Relaxed point defects in Ag3AuO2 (R-3m)

Each is one defect in a periodic cell, named by the atoms that it adds and removes. Nearby atoms may have rearranged, and its site needn't be the most stable one. Unless it was free, the lattice is the bulk crystal's, which may come from another functional.

One Ag vacancy (Ag29Au10O20), relaxed in r2SCAN:
59
Lattice="-3.5286 6.1118 -7.4132 -14.1145 4.0745 -17.2974 -10.5859 2.0373 2.4711" pbc="T T T"
Ag -15.868 7.317 -21.016
Au -24.678 10.309 -20.992
Ag -21.203 10.251 -21.017
O -24.767 10.507 -19.006
Ag -14.165 6.188 -18.565
Au -17.551 6.142 -18.545
Ag -19.652 9.169 -18.51
Ag -16.056 9.207 -18.511
Ag -23.104 9.346 -18.506
O -14.234 8.248 -18.059
O -21.429 8.156 -18.024
O -17.508 6.094 -16.539
Ag -19.302 5.085 -16.084
Ag -15.67 5.152 -16.08
Ag -10.675 8.07 -16.056
Au -14.152 8.229 -16.056
Au -21.403 8.093 -16.004
Ag -17.598 8.144 -16.045
O -13.888 4.174 -15.584
Ag -11.595 4.537 -14.818
O -21.348 8.059 -14.014
O -14.059 8.189 -14.046
Ag -19.464 7.207 -13.657
Au -14.18 4.098 -13.604
Ag -8.898 7.1 -13.616
Ag -15.859 7.188 -13.599
Ag -12.29 7.154 -13.558
O -10.604 5.959 -13.187
O -17.67 6.208 -13.164
O -14.348 4.058 -11.591
Au -10.607 6.026 -11.196
Au -17.659 6.185 -11.155
Ag -8.917 3.149 -11.136
Ag -14.272 6.114 -11.122
Ag -7.051 6.173 -11.137
O -14.188 8.172 -10.662
O -10.598 6.121 -9.177
O -17.687 6.156 -9.146
Ag -12.376 5.104 -8.669
Ag -8.831 5.086 -8.684
Au -14.154 8.165 -8.652
Ag -15.935 5.108 -8.646
O -7.072 4.028 -8.196
O -14.159 4.086 -8.165
O -14.115 8.187 -6.647
Au -14.18 4.127 -6.157
Ag -10.526 4.118 -6.162
Au -7.089 4.071 -6.186
Ag -3.501 4.184 -6.186
Ag -15.871 7.108 -6.169
Ag -12.309 7.192 -6.187
O -10.523 6.159 -5.713
O -7.089 4.112 -4.175
O -14.212 4.158 -4.15
Ag -12.432 3.114 -3.701
Ag -8.873 3.086 -3.709
Ag -5.293 3.114 -3.697
O -3.487 2.117 -3.253
Ag -7.214 2.051 -1.274
